Relaxed structures from a DFT study of a single Mo adatom on Mo(110) under 1.5% of biaxial tension

They can include metastable forms and reference structures, such as a clean host or a free molecule. Learned potentials proposed many of the starting structures, and made any amorphous part.

A clean slab (Mo64), relaxed in r2SCAN+rVV10 with the first 32 atoms held:
64
Lattice="11.052 0 0 -3.684 10.42 0 0 0 22.2" pbc="T T F"
Mo 0 0 2
Mo 2.763 0 2
Mo 5.526 0 2
Mo 8.289 0 2
Mo -0.921 2.605 2
Mo 1.842 2.605 2
Mo 4.605 2.605 2
Mo 7.368 2.605 2
Mo -1.842 5.21 2
Mo 0.921 5.21 2
Mo 3.684 5.21 2
Mo 6.447 5.21 2
Mo -2.763 7.815 2
Mo 0 7.815 2
Mo 2.763 7.815 2
Mo 5.526 7.815 2
Mo 0.921 1.303 4.223
Mo 3.684 1.303 4.223
Mo 6.447 1.303 4.223
Mo 9.21 1.303 4.223
Mo 0 3.908 4.223
Mo 2.763 3.908 4.223
Mo 5.526 3.908 4.223
Mo 8.289 3.908 4.223
Mo -0.921 6.513 4.223
Mo 1.842 6.513 4.223
Mo 4.605 6.513 4.223
Mo 7.368 6.513 4.223
Mo -1.842 9.118 4.223
Mo 0.921 9.118 4.223
Mo 3.684 9.118 4.223
Mo 6.447 9.118 4.223
Mo 0 0 6.433
Mo 2.763 0 6.433
Mo 5.526 0 6.433
Mo 8.289 0 6.433
Mo -0.921 2.605 6.433
Mo 1.842 2.605 6.433
Mo 4.605 2.605 6.433
Mo 7.368 2.605 6.433
Mo -1.842 5.21 6.433
Mo 0.921 5.21 6.433
Mo 3.684 5.21 6.433
Mo 6.447 5.21 6.433
Mo -2.763 7.815 6.433
Mo 0 7.815 6.433
Mo 2.763 7.815 6.433
Mo 5.526 7.815 6.433
Mo 0.921 1.303 8.528
Mo 3.684 1.303 8.528
Mo 6.447 1.303 8.528
Mo 9.21 1.303 8.528
Mo 0 3.908 8.528
Mo 2.763 3.908 8.528
Mo 5.526 3.908 8.528
Mo 8.289 3.908 8.528
Mo -0.921 6.513 8.528
Mo 1.842 6.513 8.528
Mo 4.605 6.513 8.528
Mo 7.368 6.513 8.528
Mo -1.842 9.118 8.528
Mo 0.921 9.118 8.528
Mo 3.684 9.118 8.528
Mo 6.447 9.118 8.528

A clean slab (Mo64), relaxed in PBEsol with the first 32 atoms held:
64
Lattice="11.0038 0 0 -3.6679 10.3745 0 0 0 22.1032" pbc="T T F"
Mo 0 0 1.991
Mo 2.751 0 1.991
Mo 5.502 0 1.991
Mo 8.253 0 1.991
Mo -0.917 2.594 1.991
Mo 1.834 2.594 1.991
Mo 4.585 2.594 1.991
Mo 7.336 2.594 1.991
Mo -1.834 5.187 1.991
Mo 0.917 5.187 1.991
Mo 3.668 5.187 1.991
Mo 6.419 5.187 1.991
Mo -2.751 7.781 1.991
Mo 0 7.781 1.991
Mo 2.751 7.781 1.991
Mo 5.502 7.781 1.991
Mo 0.917 1.297 4.204
Mo 3.668 1.297 4.204
Mo 6.419 1.297 4.204
Mo 9.17 1.297 4.204
Mo 0 3.89 4.204
Mo 2.751 3.89 4.204
Mo 5.502 3.89 4.204
Mo 8.253 3.89 4.204
Mo -0.917 6.484 4.204
Mo 1.834 6.484 4.204
Mo 4.585 6.484 4.204
Mo 7.336 6.484 4.204
Mo -1.834 9.078 4.204
Mo 0.917 9.078 4.204
Mo 3.668 9.078 4.204
Mo 6.419 9.078 4.204
Mo 0 0 6.4
Mo 2.751 0 6.4
Mo 5.502 0 6.4
Mo 8.253 0 6.4
Mo -0.917 2.594 6.4
Mo 1.834 2.594 6.4
Mo 4.585 2.594 6.4
Mo 7.336 2.594 6.4
Mo -1.834 5.187 6.4
Mo 0.917 5.187 6.4
Mo 3.668 5.187 6.4
Mo 6.419 5.187 6.4
Mo -2.751 7.781 6.4
Mo 0 7.781 6.4
Mo 2.751 7.781 6.4
Mo 5.502 7.781 6.4
Mo 0.917 1.297 8.481
Mo 3.668 1.297 8.481
Mo 6.419 1.297 8.481
Mo 9.17 1.297 8.481
Mo 0 3.89 8.481
Mo 2.751 3.89 8.481
Mo 5.502 3.89 8.481
Mo 8.253 3.89 8.481
Mo -0.917 6.484 8.481
Mo 1.834 6.484 8.481
Mo 4.585 6.484 8.481
Mo 7.336 6.484 8.481
Mo -1.834 9.078 8.481
Mo 0.917 9.078 8.481
Mo 3.668 9.078 8.481
Mo 6.419 9.078 8.481

A clean slab (Mo64), relaxed in RPBE with the first 32 atoms held:
64
Lattice="11.1631 0 0 -3.721 10.5247 0 0 0 22.4231" pbc="T T F"
Mo 0 0 2.02
Mo 2.791 0 2.02
Mo 5.581 0 2.02
Mo 8.372 0 2.02
Mo -0.93 2.631 2.02
Mo 1.861 2.631 2.02
Mo 4.651 2.631 2.02
Mo 7.442 2.631 2.02
Mo -1.861 5.262 2.02
Mo 0.93 5.262 2.02
Mo 3.721 5.262 2.02
Mo 6.512 5.262 2.02
Mo -2.791 7.894 2.02
Mo 0 7.894 2.02
Mo 2.791 7.894 2.02
Mo 5.581 7.894 2.02
Mo 0.93 1.316 4.265
Mo 3.721 1.316 4.265
Mo 6.512 1.316 4.265
Mo 9.303 1.316 4.265
Mo 0 3.947 4.265
Mo 2.791 3.947 4.265
Mo 5.581 3.947 4.265
Mo 8.372 3.947 4.265
Mo -0.93 6.578 4.265
Mo 1.86 6.578 4.265
Mo 4.651 6.578 4.265
Mo 7.442 6.578 4.265
Mo -1.861 9.209 4.265
Mo 0.93 9.209 4.265
Mo 3.721 9.209 4.265
Mo 6.512 9.209 4.265
Mo 0 0 6.498
Mo 2.791 0 6.498
Mo 5.581 0 6.498
Mo 8.372 0 6.498
Mo -0.93 2.631 6.498
Mo 1.861 2.631 6.498
Mo 4.651 2.631 6.498
Mo 7.442 2.631 6.498
Mo -1.861 5.262 6.498
Mo 0.93 5.262 6.498
Mo 3.721 5.262 6.498
Mo 6.512 5.262 6.498
Mo -2.791 7.894 6.498
Mo 0 7.894 6.498
Mo 2.791 7.894 6.498
Mo 5.581 7.894 6.498
Mo 0.93 1.316 8.605
Mo 3.721 1.316 8.605
Mo 6.512 1.316 8.605
Mo 9.303 1.316 8.605
Mo 0 3.947 8.605
Mo 2.791 3.947 8.605
Mo 5.581 3.947 8.605
Mo 8.372 3.947 8.605
Mo -0.93 6.578 8.605
Mo 1.86 6.578 8.605
Mo 4.651 6.578 8.605
Mo 7.442 6.578 8.605
Mo -1.861 9.209 8.605
Mo 0.93 9.209 8.605
Mo 3.721 9.209 8.605
Mo 6.512 9.209 8.605
